Computed properties of PdCuPSeS (Cmc21)

PdCuPSeS was built from PdCuAsSe2 (Cmc21; itself a constructed crystal) by replacing 50% of the Se by S in an ordered pattern, then replacing As by P.

VASP relaxed the cell in r2SCAN, with PBE PAW potentials (P, S, Cu, Se, Pd), a 500 eV cutoff, Gaussian smearing of 0.1 eV. A copy was also relaxed with PBEsol (VASP), the machine-learned potential SevenNet-0 and BEEF-vdW (VASP).

Computing times, on virtual CPUs of a shared AMD EPYC server
Method | k-points | One run
r2SCAN (VASP) | 8×5×8 | not given
PBEsol (VASP) | 8×5×8 | not given
BEEF-vdW (VASP) | 8×5×8 | not given
SevenNet-0 | n/a | under 1 s on 1 CPU
PBEsol+DMFT (w2dynamics) | 10×6×10 | 13 min on 8 CPUs
One run is the wall time to compute the 10-atom cell from scratch, at fixed geometry with those k-points, plus any analysis of its bands, orbitals and charges, which differs between methods. DMFT's k-points and times are for primitive cells, which can have fewer atoms, and one run covers its bands and all the iterations of its loop.

The formation energy's elemental references include orthorhombic P and the S8 molecule. BEEF-vdW is a GGA with nonlocal correlation for dispersion forces, fitted with surface chemistry in mind. The density of states is a broadened average over interpolated bands, and can be 20% or more from the value at the Fermi level itself.

Method | Formation energy (eV/atom) | Volume per atom (Å³) | Bulk modulus (GPa) | Density of states at E_F (states/eV per atom)
r2SCAN | −0.372 | 17.73 | n/a | 0.23
PBEsol | −0.353 | 17.29 | n/a | 0.24
SevenNet-0 | −0.316 | 18.62 | 63 | n/a
BEEF-vdW | −0.265 | 18.63 | n/a | 0.32

It has no band gap in r2SCAN, and the states at the Fermi level are mainly Pd d, Cu d and Se p. Dynamical mean-field theory (PBEsol+DMFT in w2dynamics; U = 5.1 eV and J = 0.7 eV on Pd d; a static U of 2 eV on P p and 3 eV on S p and 3 eV on Se p) describes the paramagnet at 600 K. Such results depend on U and J, and some true Mott insulators stay metals. The paramagnet is a Fermi liquid. It has a mass enhancement of 1.0 and no large unscreened d moment.

At 0 K, SevenNet-0 finds no imaginary vibration in a supercell of 40 atoms.

The crystal is orthorhombic (Cmc21). Its primitive cell in extended XYZ format, in Å:
10
Lattice="3.7669 0 0 0 0 5.8428 1.8834 -8.0567 0" pbc="T T T"
Cu 1.883 -7.12 3.01
Cu 3.767 -0.936 0.088
P 1.883 -3.72 5.292
P 3.767 -4.337 2.37
Se 1.883 -6.718 0.69
Se 3.767 -1.339 3.611
S 1.883 -2.029 0.733
S 3.767 -6.027 3.654
Pd 1.883 -2.972 2.99
Pd 3.767 -5.085 0.068